Relaxed crystal structures

FeAl2B2 (P4/mbm), relaxed in r2SCAN:
{"group": "P4/mbm", "cell": {"a": 5.494, "c": 3.148}, "sites": [["Fe", "2a", 0, 0, 0], ["Al", "4h", 0.1855, 0.6855, 0.5], ["B", "4g", 0.3905, 0.8905, 0]]}
